Relaxed point defects in Mn2GeTe4 (Pnma)

Each is one defect in a periodic cell, named by the atoms that it adds and removes. Nearby atoms may have rearranged, and its site needn't be the most stable one. Unless it was free, the lattice is the bulk crystal's, which may come from another functional.

One Ge vacancy (Ge7Mn16Te32, net moment 0.4 μB), relaxed in r2SCAN+rVV10:
55
Lattice="0 8.2556 -6.7932 0 16.5112 0 14.3115 33.0224 0" pbc="T T T"
Mn 0.043 12.357 -6.781
Mn 0.043 24.793 -6.781
Mn 10.438 43.342 -6.763
Mn 14.277 49.55 -6.747
Mn 14.277 53.645 -6.747
Ge 8.32 30.937 -6.167
Ge 8.32 39.236 -6.167
Te 12.989 43.342 -5.373
Te 12.894 51.597 -5.371
Te 2.452 12.423 -5.134
Te 2.43 16.467 -5.147
Te 2.43 20.683 -5.147
Te 2.452 24.727 -5.134
Te 9.544 32.97 -5.061
Te 9.544 37.202 -5.061
Te 13.181 39.232 -5.129
Te 13.181 47.452 -5.129
Te 5.988 22.734 -4.977
Te 9.516 28.935 -4.979
Te 5.988 30.927 -4.977
Te 5.874 35.086 -5
Te 9.516 41.238 -4.979
Te 5.862 26.831 -4.762
Ge 1.242 14.437 -4.002
Ge 1.242 22.713 -4.002
Mn 7.049 20.528 -3.473
Mn 7.049 33.133 -3.473
Mn 3.556 18.575 -3.448
Mn 10.932 30.983 -3.409
Mn 10.932 39.19 -3.409
Mn 7.066 24.762 -3.239
Mn 7.066 28.899 -3.239
Mn 3.492 26.831 -3.13
Ge 13.087 35.086 -2.779
Ge 13.064 43.342 -2.777
Te 8.39 22.627 -1.982
Te 8.39 31.034 -1.982
Te 4.712 16.538 -1.721
Te 1.162 18.575 -1.699
Te 4.712 20.612 -1.721
Te 8.06 26.831 -1.664
Te 8.261 35.086 -1.748
Te 1.104 10.319 -1.617
Te 4.773 24.819 -1.646
Te 4.773 28.843 -1.646
Te 11.876 33.078 -1.613
Te 11.876 37.094 -1.613
Te 11.842 41.325 -1.635
Te 11.842 45.358 -1.635
Te 1.275 6.203 -1.4
Te 1.275 14.436 -1.4
Ge 5.908 18.575 -0.575
Mn 10.322 26.831 -0.156
Mn 3.817 14.382 -0.045
Mn 3.817 22.768 -0.045
